Relaxed crystal structures

K18Cd17As18 (P-6m2), no spin, relaxed in r2SCAN:
{"group": "P-6m2", "cell": {"a": 13.565, "c": 10.041}, "sites": [["Cd", "1c", "1/3", "2/3", 0], ["Cd", "1e", "2/3", "1/3", 0], ["Cd", "6l", 0.33, -0.002, 0], ["As", "3j", 0.1101, 0.8899, 0], ["As", "3j", 0.4443, 0.5557, 0], ["As", "3j", 0.778, 0.222, 0], ["As", "1b", 0, 0, 0.5], ["As", "1d", "1/3", "2/3", 0.5], ["As", "1f", "2/3", "1/3", 0.5], ["As", "6m", 0.333, -0.0002, 0.5], ["Cd", "3k", 0.111, 0.889, 0.5], ["Cd", "3k", 0.4446, 0.5554, 0.5], ["Cd", "3k", 0.7785, 0.2215, 0.5], ["K", "6n", 0.2217, 0.7783, 0.2505], ["K", "6n", 0.5557, 0.4443, 0.2496], ["K", "6n", 0.8953, 0.1047, 0.2389]]}

HfPt2CdAs2 (I-42d), relaxed in r2SCAN:
{"group": "I-42d", "cell": {"a": 6.182, "c": 12.509}, "sites": [["Cd", "4a", 0, 0, 0], ["Hf", "4b", 0, 0, 0.5], ["Pt", "8d", 0.2694, 0.25, 0.125], ["As", "8c", 0, 0, 0.2479]]}

CdInAsTe (Pmn21), relaxed in r2SCAN:
{"group": "Pmn2_1", "cell": {"a": 4.426, "b": 9.031, "c": 6.335}, "sites": [["Cd", "2a", 0, 0.1459, 0], ["Te", "2a", 0, 0.8695, 0.7794], ["As", "2a", 0, 0.3813, 0.758], ["In", "2a", 0, 0.6037, 0.0274]]}

CdAlAsTe (Pmn21), relaxed in r2SCAN:
{"group": "Pmn2_1", "cell": {"a": 4.214, "b": 8.781, "c": 6.089}, "sites": [["Cd", "2a", 0, 0.1619, 0], ["Te", "2a", 0, 0.8637, 0.8068], ["As", "2a", 0, 0.4014, 0.7464], ["Al", "2a", 0, 0.6026, 0.0275]]}

MgCdIn2As2Te2 (Pmn21), relaxed in r2SCAN:
{"group": "Pmn2_1", "cell": {"a": 4.424, "b": 18.055, "c": 6.265}, "sites": [["Cd", "2a", 0, 0.0667, 0], ["Te", "2a", 0, 0.1997, 0.7595], ["In", "2a", 0, 0.3314, 0.0207], ["As", "2a", 0, 0.4425, 0.7461], ["In", "2a", 0, 0.5608, 0.0022], ["As", "2a", 0, 0.6793, 0.7534], ["Mg", "2a", 0, 0.797, -0.0084], ["Te", "2a", 0, 0.9319, 0.7739]]}

Cd31Te32 (P-43m), no spin, relaxed in r2SCAN:
{"group": "P-43m", "cell": {"a": 13.048}, "sites": [["Cd", "3d", 0.5, 0, 0], ["Cd", "3c", 0, 0.5, 0.5], ["Cd", "1b", 0.5, 0.5, 0.5], ["Cd", "12i", 0.2436, 0.2436, 0.0055], ["Cd", "12i", 0.2489, 0.2489, 0.5003], ["Te", "4e", 0.1122, 0.1122, 0.1122], ["Te", "4e", 0.6252, 0.6252, 0.6252], ["Te", "12i", 0.1246, 0.1246, 0.6268], ["Te", "12i", 0.6263, 0.6263, 0.1242]]}

LiCd2In5As4Te4 (P-421m), relaxed in r2SCAN:
{"group": "P-42_1m", "cell": {"a": 6.25, "c": 25.502}, "sites": [["Cd", "2a", 0, 0, 0], ["Li", "2c", 0, 0.5, 0.1349], ["Cd", "2c", 0, 0.5, 0.8775], ["In", "4d", 0, 0, 0.2666], ["In", "2c", 0, 0.5, 0.3835], ["In", "2c", 0, 0.5, 0.617], ["In", "2b", 0, 0, 0.5], ["Te", "4e", 0.2681, 0.7681, 0.9316], ["Te", "4e", 0.2493, 0.7493, 0.1987], ["As", "4e", 0.2507, 0.7507, 0.6751], ["As", "4e", 0.2504, 0.7504, 0.4416]]}

CsCdIn2As3 (P42/mmc), relaxed in r2SCAN:
{"group": "P4_2/mmc", "cell": {"a": 7.569, "c": 7.604}, "sites": [["Cs", "2c", 0, 0.5, 0], ["Cd", "2e", 0, 0, 0.25], ["In", "4k", 0.2433, 0.5, 0.5], ["As", "4j", 0.2489, 0, 0], ["As", "2f", 0.5, 0.5, 0.25]]}

CsCdAl2As3 (P42/mmc), relaxed in r2SCAN:
{"group": "P4_2/mmc", "cell": {"a": 7.22, "c": 7.274}, "sites": [["Cs", "2c", 0, 0.5, 0], ["Cd", "2e", 0, 0, 0.25], ["Al", "4k", 0.2453, 0.5, 0.5], ["As", "4j", 0.2644, 0, 0], ["As", "2f", 0.5, 0.5, 0.25]]}
